Relaxed structures: P63/mmc Er(0001) on P63/mmc MoS2(0001)

3 cells of Er(0001) on 4 of MoS2(0001), with [01-10] along [11-20]; the film is strained by +2.7% and +2.7% in the plane and −1.8% along its normal. The learned potential PET-MAD placed the film on the substrate, for up to three pairs of terminations. DFT then relaxed up to 6 Å on each side of the interface, with the rest of the substrate held and the rest of the film rigid, and the same atoms of each slab alone.

The interface (Er15Mo16S32), relaxed in r2SCAN+rVV10:
63
Lattice="6.3495 0 0 -3.1748 5.4989 0 0 0 50.4" pbc="T T F"
S 1.586 0.918 7.649
S 4.761 0.918 7.649
S -0.001 3.667 7.649
S 3.174 3.667 7.649
Mo -0.002 1.833 9.204
Mo 3.173 1.833 9.204
Mo -1.59 4.583 9.204
Mo 1.585 4.583 9.204
S 1.585 0.918 10.76
S 4.76 0.918 10.76
S -0.002 3.668 10.76
S 3.173 3.668 10.76
S 0 1.833 13.81
S 3.175 1.833 13.81
S -1.587 4.582 13.81
S 1.587 4.582 13.81
Mo 1.587 0.916 15.365
Mo 4.762 0.916 15.365
Mo 0 3.666 15.365
Mo 3.175 3.666 15.365
S 0 1.833 16.921
S 3.175 1.833 16.921
S -1.587 4.582 16.921
S 1.587 4.582 16.921
S 1.587 0.916 20.011
S 4.762 0.916 20.011
S 0 3.666 20.011
S 3.175 3.666 20.011
Mo 0 1.833 21.567
Mo 3.175 1.833 21.567
Mo -1.587 4.582 21.567
Mo 1.587 4.582 21.567
S 1.587 0.916 23.122
S 4.762 0.916 23.122
S 0 3.666 23.122
S 3.175 3.666 23.122
S -1.582 4.586 26.13
S -0.022 1.822 26.181
S 3.202 1.82 26.18
S 1.594 4.613 26.181
Mo 1.588 0.901 27.69
Mo -0.009 3.68 27.689
Mo 3.197 3.674 27.69
Mo 4.764 0.919 27.776
S -1.581 4.585 29.231
S 0.038 1.858 29.401
S 3.141 1.856 29.396
S 1.595 4.541 29.397
Er 4.763 0.916 31.374
Er 1.584 2.747 31.552
Er -1.587 4.583 31.888
Er 2.696 0.984 34.329
Er -0.496 2.684 34.331
Er 2.571 4.601 34.326
Er 4.763 0.923 37.035
Er 1.588 2.756 37.035
Er -1.587 4.588 37.035
Er 2.644 0.916 39.864
Er -0.531 2.749 39.864
Er 2.644 4.582 39.864
Er 4.762 0.909 42.58
Er 1.587 2.742 42.58
Er -1.587 4.575 42.58

The strained slab of P63/mmc Er(0001) alone (Er15), relaxed in r2SCAN+rVV10:
15
Lattice="6.3495 0 0 -3.1748 5.4989 0 0 0 25.6" pbc="T T F"
Er 4.761 0.914 7.42
Er 1.586 2.747 7.421
Er -1.589 4.58 7.421
Er 2.654 0.932 10.075
Er -0.521 2.765 10.075
Er 2.654 4.598 10.075
Er 4.771 0.932 12.811
Er 1.596 2.765 12.811
Er -1.578 4.598 12.811
Er 2.652 0.925 15.64
Er -0.523 2.758 15.64
Er 2.652 4.591 15.64
Er 4.77 0.919 18.356
Er 1.596 2.751 18.356
Er -1.579 4.585 18.356
